Relaxed crystal structures

Sr16V12O39 (P1), relaxed in r2SCAN+U:
{"group": "P1", "cell": {"a": 7.715, "b": 8.628, "c": 14.308, "alpha": 79.55, "beta": 82.26, "gamma": 63.45}, "sites": [["Sr", "1a", 0, 0, 0], ["Sr", "1a", 0.0267, 0.0703, 0.7332], ["Sr", "1a", 0.1624, 0.3757, 0.5448], ["Sr", "1a", 0.1919, 0.4439, 0.2741], ["Sr", "1a", 0.2314, 0.5111, 0.0004], ["Sr", "1a", 0.2685, 0.5757, 0.7341], ["Sr", "1a", 0.4168, 0.8659, 0.5442], ["Sr", "1a", 0.4492, 0.9307, 0.2742], ["Sr", "1a", 0.4827, -0.0001, 0.0004], ["Sr", "1a", 0.5184, 0.0698, 0.7367], ["Sr", "1a", 0.6731, 0.3748, 0.5445], ["Sr", "1a", 0.71, 0.4439, 0.2741], ["Sr", "1a", 0.7397, 0.5116, 0.0005], ["Sr", "1a", 0.7703, 0.5779, 0.7343], ["Sr", "1a", 0.928, 0.8664, 0.5438], ["Sr", "1a", 0.9658, 0.9308, 0.2741], ["V", "1a", 0.0611, 0.1544, 0.4134], ["V", "1a", 0.097, 0.22, 0.1373], ["V", "1a", 0.1298, 0.2915, 0.8611], ["V", "1a", 0.3122, 0.6506, 0.4157], ["V", "1a", 0.346, 0.7203, 0.1405], ["V", "1a", 0.383, 0.7863, 0.8598], ["V", "1a", 0.5601, 0.1471, 0.4307], ["V", "1a", 0.5984, 0.2239, 0.1245], ["V", "1a", 0.6309, 0.2933, 0.857], ["V", "1a", 0.8106, 0.6526, 0.418], ["V", "1a", 0.8472, 0.7186, 0.1398], ["V", "1a", 0.879, 0.797, 0.8573], ["O", "1a", -0.0007, 0.5501, 0.868], ["O", "1a", 0.0451, 0.1159, 0.5542], ["O", "1a", 0.0535, 0.6539, 0.4142], ["O", "1a", 0.0801, 0.1871, 0.2711], ["O", "1a", 0.1044, 0.7167, 0.141], ["O", "1a", 0.1123, 0.2557, 0.0044], ["O", "1a", 0.1295, 0.7913, 0.8624], ["O", "1a", 0.1458, 0.3294, 0.7214], ["O", "1a", 0.1877, 0.9004, 0.4138], ["O", "1a", 0.2231, 0.9684, 0.1365], ["O", "1a", 0.258, 0.034, 0.8648], ["O", "1a", 0.2905, 0.622, 0.5569], ["O", "1a", 0.3262, 0.6916, 0.2785], ["O", "1a", 0.3299, 0.1596, 0.4028], ["O", "1a", 0.3507, 0.2202, 0.1391], ["O", "1a", 0.3691, 0.7419, 0.0038], ["O", "1a", 0.3733, 0.2915, 0.8631], ["O", "1a", 0.3967, 0.831, 0.7178], ["O", "1a", 0.4321, 0.4102, 0.4164], ["O", "1a", 0.4785, 0.4471, 0.1573], ["O", "1a", 0.5017, 0.5504, 0.8588], ["O", "1a", 0.5412, 0.1203, 0.5601], ["O", "1a", 0.5685, 0.6537, 0.4144], ["O", "1a", 0.5913, 0.7168, 0.1407], ["O", "1a", 0.6124, 0.2593, 0.9981], ["O", "1a", 0.6306, 0.7915, 0.8629], ["O", "1a", 0.6498, 0.3245, 0.7199], ["O", "1a", 0.6847, 0.9085, 0.4107], ["O", "1a", 0.7099, 0.9852, 0.1552], ["O", "1a", 0.7605, 0.0311, 0.8622], ["O", "1a", 0.794, 0.6177, 0.5569], ["O", "1a", 0.792, 0.1596, 0.403], ["O", "1a", 0.8301, 0.686, 0.2725], ["O", "1a", 0.8424, 0.2201, 0.1392], ["O", "1a", 0.8538, 0.7704, 0.0108], ["O", "1a", 0.8863, 0.2916, 0.8631], ["O", "1a", 0.8994, 0.8242, 0.7195], ["O", "1a", 0.9378, 0.4009, 0.4136], ["O", "1a", 0.9699, 0.4744, 0.1373]]}

CaBiVO5 (Pbca), relaxed in r2SCAN+U:
{"group": "Pbca", "cell": {"a": 5.442, "b": 15.614, "c": 11.182}, "sites": [["Ca", "8c", 0.0058, 0.0528, 0.1408], ["Bi", "8c", 0.0441, 0.7326, 0.1525], ["V", "8c", 0.0125, 0.0978, 0.5966], ["O", "8c", 0.0547, 0.1943, 0.6738], ["O", "8c", 0.125, 0.5237, 0.8171], ["O", "8c", 0.1706, 0.623, 0.0254], ["O", "8c", 0.2057, 0.5667, 0.5477], ["O", "8c", 0.2444, 0.1555, 0.2681]]}

KCuMg3V3O12 (C2/c), relaxed in r2SCAN+U:
{"group": "C2/c", "cell": {"a": 12.131, "b": 12.694, "c": 6.839, "beta": 111.44}, "sites": [["K", "4e", 0, 0.0147, 0.25], ["Cu", "4e", 0, 0.4975, 0.25], ["Mg", "4e", 0, 0.7408, 0.25], ["Mg", "8f", 0.2141, 0.1613, 0.6234], ["V", "4e", 0, 0.2887, 0.25], ["V", "8f", 0.236, 0.1165, 0.1213], ["O", "8f", 0.0356, 0.2161, 0.4767], ["O", "8f", 0.1085, 0.3808, 0.2695], ["O", "8f", 0.1127, 0.3915, 0.8237], ["O", "8f", 0.1597, 0.1721, 0.8788], ["O", "8f", 0.1788, 0.0044, 0.6119], ["O", "8f", 0.2144, 0.186, 0.3204]]}

NaCuMg3V3O12 (C2/c), relaxed in r2SCAN+U:
{"group": "C2/c", "cell": {"a": 11.802, "b": 12.774, "c": 6.821, "beta": 111.7}, "sites": [["Na", "4e", 0, -0.0061, 0.25], ["Cu", "4e", 0, 0.497, 0.25], ["Mg", "4e", 0, 0.7352, 0.25], ["Mg", "8f", 0.2085, 0.1592, 0.6187], ["V", "4e", 0, 0.2907, 0.25], ["V", "8f", 0.2265, 0.1145, 0.1187], ["O", "8f", 0.0343, 0.2214, 0.479], ["O", "8f", 0.1121, 0.383, 0.2723], ["O", "8f", 0.1179, 0.3951, 0.8243], ["O", "8f", 0.1558, 0.1718, 0.8761], ["O", "8f", 0.1577, 0.0037, 0.6007], ["O", "8f", 0.2105, 0.1874, 0.3178]]}

KCaCuMg2V3O12 (C2/c), relaxed in r2SCAN+U:
{"group": "C2/c", "cell": {"a": 12.57, "b": 12.899, "c": 6.918, "beta": 112.96}, "sites": [["K", "4e", 0, 0.0133, 0.25], ["Cu", "4e", 0, 0.4852, 0.25], ["Ca", "4e", 0, 0.7386, 0.25], ["Mg", "8f", 0.2205, 0.1613, 0.6305], ["V", "4e", 0, 0.2805, 0.25], ["V", "8f", 0.2402, 0.1087, 0.1327], ["O", "8f", 0.0444, 0.2055, 0.4699], ["O", "8f", 0.1026, 0.37, 0.248], ["O", "8f", 0.1131, 0.409, 0.8018], ["O", "8f", 0.1733, 0.1667, 0.8913], ["O", "8f", 0.1778, 0.0078, 0.6169], ["O", "8f", 0.2231, 0.1823, 0.327]]}
